Relaxed structures: C2/m TiO(20-1) on P63/mmc Cd(10-11)

3 cells of TiO(20-1) on 4 of Cd(10-11), with [112] along [2-1-1-3]; the film is strained by −1.3% and −4.9% in the plane and +2.0% along its normal. The learned potential PET-MAD placed the film on the substrate, for up to three pairs of terminations. DFT then relaxed up to 6 Å on each side of the interface, with the rest of the substrate held and the rest of the film rigid, and the same atoms of each slab alone.

The interface (40 Cd, 45 O and 45 Ti atoms), relaxed in r2SCAN+rVV10:
130
Lattice="1.4905 6.1198 0 -11.9236 0 0 0 0 35.84" pbc="T T F"
Cd -8.932 2.323 6.524
Cd -5.952 2.323 6.524
Cd -2.971 2.323 6.524
Cd 0.01 2.323 6.524
Cd -8.915 5.688 6.903
Cd -5.934 5.688 6.903
Cd -2.954 5.688 6.903
Cd 0.027 5.688 6.903
Cd -10.437 3.698 8.904
Cd -7.457 3.698 8.904
Cd -4.476 3.698 8.904
Cd -1.495 3.698 8.904
Cd -8.931 0.827 9.383
Cd -5.95 0.827 9.383
Cd -2.969 0.827 9.383
Cd 0.012 0.827 9.383
Cd -8.943 4.837 11.317
Cd -5.962 4.837 11.317
Cd -2.981 4.837 11.317
Cd 0 4.837 11.317
Cd -10.394 1.948 11.766
Cd -1.53 1.942 11.759
Cd -7.423 2.04 11.823
Cd -4.484 2.051 11.776
Cd -4.447 6.044 13.614
Cd -1.504 5.762 13.706
Cd -7.442 6.021 13.677
Cd 1.453 6.036 13.75
Cd -0.004 3.048 14.002
Cd -8.843 3.273 14.12
Cd -5.903 3.365 14.249
Cd -3.01 2.615 14.278
Cd -7.281 1.148 16.014
Cd -10.252 1.38 15.996
Cd -4.494 0.356 16.156
Cd -1.486 4.088 16.285
Cd -10.488 4.387 16.294
Cd -1.155 1.02 16.628
Cd -7.546 4.814 16.614
Cd -4.447 3.251 16.737
Ti -11.053 0.012 18.935
Ti -8.262 0.65 18.907
Ti -5.442 1.389 18.9
O -9.985 1.691 18.878
Ti 0.152 2.667 18.868
Ti -8.906 3.428 18.933
Ti -3.299 4.771 18.945
Ti -0.465 5.456 18.889
O -5.021 5.781 18.94
Ti -2.624 2.099 19.011
O -7.172 2.412 19
O -1.563 3.737 19.007
O -3.683 0.377 19.087
Ti -6.07 4.125 19.055
O -10.674 4.419 19.114
Ti -0.849 1.106 20.874
Ti -4.336 3.149 20.915
Ti -7.83 5.202 20.886
O -8.281 0.668 21.016
O -5.418 1.373 21.039
O 0.187 2.688 21.01
O -8.897 3.419 21.03
O -3.306 4.742 21.047
O -0.449 5.459 21.029
O -9.646 6.057 21.023
O -2.68 1.98 21.064
Ti -7.237 2.252 21.114
O -6.168 4.029 21.088
Ti -3.757 0.215 21.173
Ti -10.726 4.289 21.188
O -0.923 0.976 23.026
O -7.875 5.06 23.031
Ti -8.24 0.693 23.114
Ti -5.487 1.29 23.136
Ti 0.204 2.723 23.114
O -4.404 3.014 23.05
Ti -8.954 3.332 23.133
Ti -3.275 4.764 23.125
Ti -0.509 5.368 23.135
O -10.041 1.606 23.193
Ti -2.723 1.899 23.184
O -1.598 3.642 23.198
Ti -6.2 3.94 23.188
O -5.079 5.684 23.196
Ti -9.677 5.983 23.182
Ti -3.731 0.311 25.135
Ti -7.209 2.351 25.135
Ti -10.687 4.391 25.135
O -8.307 0.578 25.213
O -5.506 1.266 25.213
O -2.681 1.939 25.218
O 0.139 2.618 25.213
O -8.983 3.306 25.213
O -6.158 3.979 25.218
O -3.339 4.658 25.213
O -0.537 5.346 25.213
O -9.636 6.019 25.218
Ti -10.085 1.528 25.315
Ti -1.639 3.568 25.315
Ti -5.117 5.608 25.315
O -3.75 0.27 27.249
O -7.228 2.31 27.249
O -10.705 4.35 27.249
Ti -8.305 0.595 27.334
O -0.952 0.895 27.332
Ti -5.556 1.184 27.326
Ti -2.641 1.997 27.334
Ti 0.141 2.635 27.334
O -4.429 2.935 27.332
Ti -9.034 3.224 27.326
Ti -6.118 4.037 27.334
Ti -3.337 4.675 27.334
O -7.907 4.975 27.332
Ti -0.588 5.264 27.326
Ti -9.596 6.077 27.334
Ti -0.996 0.8 29.32
Ti -10.01 1.713 29.324
Ti -4.473 2.84 29.32
Ti -1.564 3.753 29.324
Ti -7.951 4.88 29.32
Ti -5.041 5.793 29.324
O -5.497 1.266 29.377
O -8.975 3.305 29.377
O -0.529 5.345 29.377
O -8.381 0.501 29.452
O -2.648 1.971 29.45
O 0.065 2.541 29.452
O -6.126 4.011 29.45
O -3.413 4.581 29.452
O -9.604 6.051 29.45

The slab of P63/mmc Cd(10-11) alone (40 Cd atoms), relaxed in r2SCAN+rVV10:
40
Lattice="1.4905 6.1198 0 -11.9236 0 0 0 0 24" pbc="T T F"
Cd -8.932 2.323 6.978
Cd -5.952 2.323 6.978
Cd -2.971 2.323 6.978
Cd 0.01 2.323 6.978
Cd -8.915 5.688 7.358
Cd -5.934 5.688 7.358
Cd -2.954 5.688 7.358
Cd 0.027 5.688 7.358
Cd -10.437 3.698 9.358
Cd -7.457 3.698 9.358
Cd -4.476 3.698 9.358
Cd -1.495 3.698 9.358
Cd -8.931 0.827 9.838
Cd -5.95 0.827 9.838
Cd -2.969 0.827 9.838
Cd 0.012 0.827 9.838
Cd -8.943 4.837 11.772
Cd -5.962 4.837 11.772
Cd -2.981 4.837 11.772
Cd 0 4.837 11.772
Cd -10.434 2.06 12.317
Cd -7.452 2.057 12.317
Cd -4.471 2.058 12.318
Cd -1.491 2.058 12.318
Cd -10.441 6.005 14.088
Cd -7.46 6.004 14.089
Cd -4.479 6.004 14.089
Cd -1.498 6.001 14.089
Cd -8.942 3.208 14.797
Cd -5.961 3.211 14.794
Cd -2.98 3.208 14.799
Cd 0.001 3.207 14.8
Cd -10.434 1.173 16.565
Cd -7.453 1.177 16.565
Cd -4.473 1.178 16.564
Cd -1.492 1.173 16.564
Cd -10.43 4.672 17.067
Cd -7.449 4.672 17.068
Cd -4.469 4.673 17.069
Cd -1.489 4.675 17.069

The strained slab of C2/m TiO(20-1) alone (45 O and 45 Ti atoms), relaxed in r2SCAN+rVV10:
90
Lattice="1.4905 6.1198 0 -11.9236 0 0 0 0 24" pbc="T T F"
O -3.683 0.383 6.647
O -10.009 1.693 6.573
O -7.161 2.423 6.648
O -1.563 3.733 6.573
O -10.639 4.462 6.648
O -5.041 5.773 6.573
Ti -11.055 0.044 7.037
Ti -8.287 0.665 7.032
Ti -5.422 1.397 6.994
Ti -2.61 2.084 7.037
Ti 0.159 2.705 7.032
Ti -8.899 3.437 6.994
Ti -6.087 4.124 7.037
Ti -3.318 4.745 7.032
Ti -0.453 5.477 6.993
Ti -3.732 0.291 8.847
Ti -0.867 1.1 8.843
Ti -7.21 2.331 8.847
Ti -4.345 3.14 8.843
Ti -10.687 4.371 8.847
Ti -7.823 5.18 8.843
O -8.252 0.692 9.011
O -5.452 1.347 9.016
O 0.194 2.732 9.011
O -8.93 3.387 9.016
O -3.283 4.772 9.011
O -0.484 5.427 9.016
O -11.097 0.001 9.074
O -2.652 2.04 9.074
O -6.129 4.08 9.074
O -0.905 1.019 10.989
O -4.383 3.059 10.989
O -7.86 5.099 10.989
Ti -8.225 0.745 11.055
Ti -5.466 1.334 11.097
O -10.03 1.656 11.145
Ti -2.7 1.95 11.136
Ti 0.221 2.784 11.055
Ti -8.944 3.373 11.097
O -1.584 3.696 11.145
Ti -6.178 3.99 11.136
Ti -3.257 4.824 11.055
Ti -0.498 5.413 11.097
O -5.061 5.736 11.145
Ti -9.656 6.029 11.136
Ti -3.711 0.366 13.083
Ti -7.189 2.406 13.083
Ti -10.667 4.446 13.083
O -8.287 0.633 13.162
O -5.486 1.321 13.162
O -2.661 1.994 13.167
O 0.159 2.673 13.162
O -8.963 3.361 13.162
O -6.138 4.034 13.167
O -3.319 4.713 13.162
O -0.518 5.401 13.162
O -9.616 6.074 13.167
Ti -10.065 1.583 13.264
Ti -1.619 3.623 13.264
Ti -5.097 5.663 13.264
O -3.73 0.325 15.197
O -7.208 2.365 15.197
O -10.685 4.405 15.197
Ti -11.067 0.012 15.283
Ti -8.285 0.649 15.283
O -0.932 0.95 15.281
Ti -5.536 1.239 15.274
Ti -2.621 2.051 15.283
Ti 0.161 2.689 15.283
O -4.41 2.99 15.281
Ti -9.014 3.279 15.274
Ti -6.098 4.091 15.283
Ti -3.317 4.729 15.283
O -7.887 5.03 15.281
Ti -0.568 5.318 15.274
Ti -0.976 0.855 17.268
O -5.477 1.32 17.325
Ti -9.99 1.768 17.273
Ti -4.454 2.895 17.268
O -8.955 3.36 17.325
Ti -1.544 3.808 17.273
Ti -7.931 4.935 17.268
O -0.509 5.4 17.325
Ti -5.022 5.847 17.273
O -8.361 0.556 17.401
O -2.628 2.026 17.399
O 0.085 2.596 17.401
O -6.106 4.066 17.399
O -3.393 4.636 17.401
O -9.584 6.106 17.399

The interface (40 Cd, 45 O and 45 Ti atoms), relaxed in r2SCAN+rVV10:
130
Lattice="1.4905 6.1198 0 -11.9236 0 0 0 0 38.4" pbc="T T F"
Cd -8.928 5.393 7.554
Cd -5.947 5.393 7.554
Cd -2.966 5.393 7.554
Cd 0.015 5.393 7.554
Cd -10.423 3.367 9.144
Cd -7.442 3.367 9.144
Cd -4.462 3.367 9.144
Cd -1.481 3.367 9.144
Cd -8.931 0.818 9.636
Cd -5.95 0.818 9.636
Cd -2.969 0.818 9.636
Cd 0.012 0.818 9.636
Cd -8.941 4.848 11.488
Cd -5.96 4.848 11.488
Cd -2.979 4.848 11.488
Cd 0.002 4.848 11.488
Cd -10.428 1.974 12.015
Cd -7.447 1.974 12.015
Cd -4.466 1.974 12.015
Cd -1.485 1.974 12.015
Cd -4.461 6.025 13.727
Cd -7.514 6.073 13.784
Cd -1.445 6.088 13.765
Cd -11.912 0.024 13.911
Cd 0.001 3.429 14.329
Cd -3.011 3.451 14.363
Cd -8.922 3.481 14.534
Cd -5.993 3.707 14.806
Cd -4.513 1.354 15.838
Cd -7.451 1.13 15.871
Cd -1.455 1.48 16.209
Cd -10.508 1.593 16.278
Cd -1.54 5.176 16.616
Cd -10.46 5.008 16.837
Cd -7.687 5.083 17.38
Cd -6.011 2.898 17.813
Cd -3.188 3.128 17.766
Cd -4.126 5.848 18.114
Cd -0.233 3.286 18.28
Cd -8.669 1.67 18.389
O -2.475 0.183 20.19
O -9.394 4.292 20.346
O -11.572 0.858 20.394
Ti -4.768 4.09 20.412
Ti 0.736 5.224 20.428
Ti -4.278 1.154 20.454
Ti -1.373 1.881 20.501
O -5.897 2.335 20.518
Ti -10.449 2.6 20.526
O -3.127 2.898 20.547
Ti -7.65 3.33 20.507
Ti -1.992 4.617 20.499
O -6.544 5.055 20.511
Ti -8.322 6.018 20.491
Ti -7.008 0.682 20.576
Ti -8.712 1.688 22.431
Ti -0.266 3.701 22.374
Ti -3.725 5.742 22.383
Ti -11.604 0.786 22.54
O -4.164 1.209 22.526
O -4.818 3.983 22.543
O 0.773 5.304 22.501
O -7.032 0.545 22.598
O -1.36 1.911 22.554
O -10.526 2.564 22.573
Ti -3.164 2.828 22.631
O -7.679 3.299 22.561
O -2.069 4.589 22.556
Ti -6.616 4.891 22.613
O -8.304 6.008 22.563
O -0.311 3.597 24.524
O -3.789 5.636 24.534
Ti -4.154 1.265 24.616
O -8.761 1.559 24.555
Ti -1.386 1.866 24.634
Ti -7.632 3.311 24.627
Ti -4.869 3.908 24.635
Ti 0.816 5.353 24.606
Ti -8.362 5.955 24.641
O -2.478 0.141 24.692
Ti -7.081 0.442 24.687
O -5.957 2.184 24.695
Ti -10.557 2.483 24.682
O -9.438 4.227 24.691
Ti -2.112 4.515 24.684
Ti -11.566 0.896 26.632
Ti -3.12 2.936 26.632
Ti -6.597 4.975 26.632
O -7.037 0.483 26.715
O -4.217 1.162 26.711
O -1.416 1.85 26.711
O -10.515 2.523 26.715
O -7.695 3.202 26.711
O -4.894 3.89 26.711
O -2.069 4.563 26.715
O 0.751 5.242 26.711
O -8.372 5.93 26.711
Ti -2.518 0.073 26.812
Ti -5.996 2.113 26.812
Ti -9.473 4.153 26.812
O -11.584 0.854 28.746
O -3.138 2.894 28.746
O -6.616 4.934 28.746
Ti -6.997 0.541 28.831
Ti -4.216 1.179 28.831
O -8.786 1.479 28.829
Ti -1.467 1.768 28.823
Ti -10.475 2.581 28.831
Ti -7.694 3.219 28.831
O -0.34 3.519 28.829
Ti -4.944 3.808 28.823
Ti -2.029 4.621 28.831
Ti 0.752 5.259 28.831
O -3.818 5.559 28.829
Ti -8.422 5.848 28.823
Ti -2.443 0.257 30.822
Ti -8.83 1.384 30.817
Ti -5.92 2.297 30.822
Ti -0.384 3.424 30.817
Ti -9.398 4.337 30.822
Ti -3.862 5.464 30.817
O -7.005 0.515 30.947
O -4.292 1.085 30.95
O -1.408 1.85 30.874
O -10.482 2.555 30.947
O -7.769 3.125 30.95
O -4.885 3.89 30.874
O -2.037 4.595 30.947
O 0.677 5.165 30.95
O -8.363 5.929 30.874

The slab of P63/mmc Cd(10-11) alone (40 Cd atoms), relaxed in r2SCAN+rVV10:
40
Lattice="1.4905 6.1198 0 -11.9236 0 0 0 0 24" pbc="T T F"
Cd -8.928 5.393 6.725
Cd -5.947 5.393 6.725
Cd -2.966 5.393 6.725
Cd 0.015 5.393 6.725
Cd -10.423 3.367 8.315
Cd -7.442 3.367 8.315
Cd -4.462 3.367 8.315
Cd -1.481 3.367 8.315
Cd -8.931 0.818 8.807
Cd -5.95 0.818 8.807
Cd -2.969 0.818 8.807
Cd 0.012 0.818 8.807
Cd -8.941 4.848 10.659
Cd -5.96 4.848 10.659
Cd -2.979 4.848 10.659
Cd 0.002 4.848 10.659
Cd -10.428 1.974 11.186
Cd -7.447 1.974 11.186
Cd -4.466 1.974 11.186
Cd -1.485 1.974 11.186
Cd -10.433 6.095 12.978
Cd -7.452 6.095 12.979
Cd -4.472 6.095 12.978
Cd -1.491 6.095 12.979
Cd -8.947 3.472 13.62
Cd -5.966 3.472 13.621
Cd -2.985 3.472 13.621
Cd -0.005 3.472 13.621
Cd -10.444 1.417 15.299
Cd -7.464 1.417 15.299
Cd -4.482 1.417 15.299
Cd -1.502 1.417 15.299
Cd -10.441 5.099 16.083
Cd -7.46 5.102 16.089
Cd -4.479 5.1 16.085
Cd -1.498 5.102 16.089
Cd -8.95 2.925 17.419
Cd -5.969 2.924 17.418
Cd -2.988 2.926 17.419
Cd -0.007 2.924 17.419

The interface (40 Cd, 45 O and 45 Ti atoms), relaxed in r2SCAN+rVV10:
130
Lattice="1.4905 6.1198 0 -11.9236 0 0 0 0 38.4" pbc="T T F"
Cd -8.932 2.323 7.54
Cd -5.952 2.323 7.54
Cd -2.971 2.323 7.54
Cd 0.01 2.323 7.54
Cd -8.915 5.688 7.92
Cd -5.934 5.688 7.92
Cd -2.954 5.688 7.92
Cd 0.027 5.688 7.92
Cd -10.437 3.698 9.92
Cd -7.457 3.698 9.92
Cd -4.476 3.698 9.92
Cd -1.495 3.698 9.92
Cd -8.931 0.827 10.399
Cd -5.95 0.827 10.399
Cd -2.969 0.827 10.399
Cd 0.012 0.827 10.399
Cd -8.943 4.837 12.334
Cd -5.962 4.837 12.334
Cd -2.981 4.837 12.334
Cd 0 4.837 12.334
Cd -7.45 1.945 12.779
Cd -4.473 1.931 12.781
Cd -10.424 1.983 12.783
Cd -1.491 1.963 12.771
Cd -7.453 5.961 14.723
Cd 1.469 6.084 14.679
Cd -4.455 5.904 14.758
Cd -1.492 5.959 14.774
Cd -5.971 3.04 15.091
Cd -8.937 3.112 15.099
Cd -2.988 3.07 15.081
Cd 0.004 3.106 15.132
Cd -10.346 1.251 17.096
Cd -7.402 0.907 17.223
Cd -4.461 1.08 17.204
Cd -1.483 1.034 17.306
Cd -7.48 4.315 17.319
Cd -10.437 4.568 17.346
Cd -1.51 4.226 17.377
Cd -4.474 4.133 17.484
Ti -2.728 2.54 19.639
Ti -11.218 0.509 19.712
Ti -9.117 3.659 19.903
Ti -6.211 4.597 19.859
Ti -0.687 5.671 19.936
Ti -5.625 1.605 19.955
O -7.213 2.885 20.25
O -6.673 0.036 20.284
O -3.717 0.852 20.251
O -1.125 1.298 20.33
O -10.177 2.089 20.31
O -4.6 3.293 20.341
O -1.744 4.063 20.349
O 1.195 4.943 20.282
O -8.137 5.395 20.309
O -6.246 4.509 22.147
O -11.222 0.428 22.201
Ti -10.084 2.194 22.246
O -2.774 2.449 22.226
Ti -6.591 0.175 22.262
Ti -3.84 0.745 22.295
Ti -1.083 1.37 22.292
Ti -7.331 2.792 22.304
Ti -4.554 3.391 22.299
Ti -1.646 4.222 22.258
Ti 1.115 4.835 22.301
Ti -8.052 5.438 22.28
O -8.409 1.066 22.362
O 0.039 3.111 22.388
O -3.443 5.145 22.378
Ti -5.571 1.828 24.256
Ti -9.051 3.869 24.256
Ti -0.601 5.91 24.266
O -6.657 0.051 24.381
O -3.901 0.688 24.395
O -1.052 1.391 24.385
O -10.134 2.091 24.384
O -7.379 2.73 24.396
O -4.532 3.433 24.384
O -1.687 4.13 24.391
O 1.068 4.769 24.395
O -8.006 5.469 24.375
Ti -8.467 0.947 24.485
Ti -0.019 2.987 24.503
Ti -3.496 5.028 24.496
O -5.626 1.707 26.405
O -9.104 3.747 26.405
O -0.658 5.787 26.405
O -11.263 0.314 26.503
Ti -3.929 0.621 26.484
Ti -1.037 1.398 26.451
Ti -10.184 2.033 26.466
O -2.817 2.354 26.503
Ti -7.407 2.661 26.484
Ti -4.514 3.438 26.451
Ti -1.738 4.073 26.466
O -6.295 4.394 26.503
Ti 1.039 4.701 26.484
Ti -7.992 5.478 26.451
Ti -5.216 6.113 26.466
O -6.698 0.016 28.535
O -3.905 0.666 28.544
O -1.085 1.327 28.519
O -10.176 2.055 28.535
O -7.382 2.706 28.544
O -4.563 3.367 28.519
O -1.73 4.095 28.535
O 1.064 4.746 28.544
O -8.041 5.407 28.519
Ti -8.431 1.05 28.648
Ti 0.015 3.09 28.648
Ti -3.462 5.13 28.648
Ti -11.29 0.271 28.65
Ti -2.844 2.311 28.65
Ti -6.322 4.351 28.65
Ti -3.89 0.684 30.514
Ti -7.367 2.724 30.514
Ti 1.078 4.764 30.514
Ti -1.097 1.33 30.556
Ti -10.2 2.024 30.565
Ti -4.575 3.37 30.556
Ti -1.754 4.064 30.565
Ti -8.052 5.41 30.556
Ti -5.232 6.104 30.565
O -8.469 0.981 30.913
O -0.024 3.02 30.913
O -3.501 5.06 30.913
O -5.631 1.719 30.957
O -9.109 3.758 30.957
O -0.663 5.798 30.957

The strained slab of C2/m TiO(20-1) alone (45 O and 45 Ti atoms), relaxed in r2SCAN+rVV10:
90
Lattice="1.4905 6.1198 0 -11.9236 0 0 0 0 24" pbc="T T F"
O -6.644 0.13 6.628
O -3.744 0.906 6.585
O -1.072 1.427 6.568
O -10.122 2.17 6.628
O -7.221 2.946 6.585
O -4.55 3.467 6.568
O -1.676 4.209 6.628
O -10.699 4.985 6.585
O -8.028 5.507 6.568
Ti -11.14 0.61 6.726
Ti -5.612 1.706 6.735
Ti -2.695 2.65 6.726
Ti -9.09 3.746 6.735
Ti -6.172 4.69 6.726
Ti -0.645 5.786 6.735
Ti -6.583 0.195 8.684
O -11.193 0.478 8.73
Ti -3.841 0.784 8.716
Ti -1.074 1.391 8.694
Ti -10.061 2.235 8.684
O -2.747 2.518 8.73
Ti -7.319 2.824 8.716
Ti -4.552 3.431 8.694
Ti -1.615 4.275 8.684
O -6.225 4.558 8.73
Ti 1.127 4.864 8.716
Ti -8.029 5.471 8.694
O -8.397 1.096 8.839
O 0.049 3.136 8.839
O -3.429 5.176 8.839
Ti -5.555 1.869 10.718
Ti -9.033 3.909 10.718
Ti -0.587 5.949 10.718
O -6.626 0.107 10.827
O -3.893 0.713 10.82
O -1.038 1.428 10.821
O -10.104 2.147 10.827
O -7.371 2.753 10.82
O -4.516 3.468 10.821
O -1.658 4.187 10.827
O 1.075 4.793 10.82
O -7.994 5.508 10.821
Ti -8.452 0.977 10.974
Ti -0.006 3.017 10.974
Ti -3.484 5.057 10.974
Ti -6.681 0.044 12.912
O -11.237 0.365 12.948
Ti -3.904 0.672 12.93
Ti -1.012 1.449 12.896
O -5.601 1.758 12.85
Ti -10.159 2.084 12.912
O -2.792 2.405 12.948
Ti -7.381 2.712 12.93
Ti -4.489 3.489 12.896
O -9.079 3.798 12.85
Ti -1.713 4.124 12.912
O -6.269 4.445 12.948
Ti 1.065 4.752 12.93
Ti -7.967 5.529 12.896
O -0.633 5.838 12.85
O -6.673 0.067 14.981
O -3.879 0.718 14.989
O -1.06 1.378 14.964
O -10.151 2.107 14.981
O -7.357 2.757 14.989
O -4.538 3.418 14.964
O -1.705 4.146 14.981
O 1.089 4.797 14.989
O -8.015 5.458 14.964
Ti -11.265 0.322 15.096
Ti -8.405 1.101 15.093
Ti -2.819 2.362 15.096
Ti 0.04 3.141 15.093
Ti -6.297 4.402 15.096
Ti -3.437 5.181 15.093
Ti -6.697 0.036 17.01
Ti -3.864 0.735 16.959
Ti -1.072 1.382 17.002
Ti -10.175 2.075 17.01
Ti -7.342 2.775 16.959
Ti -4.549 3.421 17.002
Ti -1.729 4.115 17.01
Ti 1.104 4.815 16.959
Ti -8.027 5.461 17.002
O -8.444 1.032 17.358
O -5.606 1.77 17.403
O 0.002 3.072 17.358
O -9.083 3.809 17.403
O -3.476 5.112 17.358
O -0.638 5.849 17.403
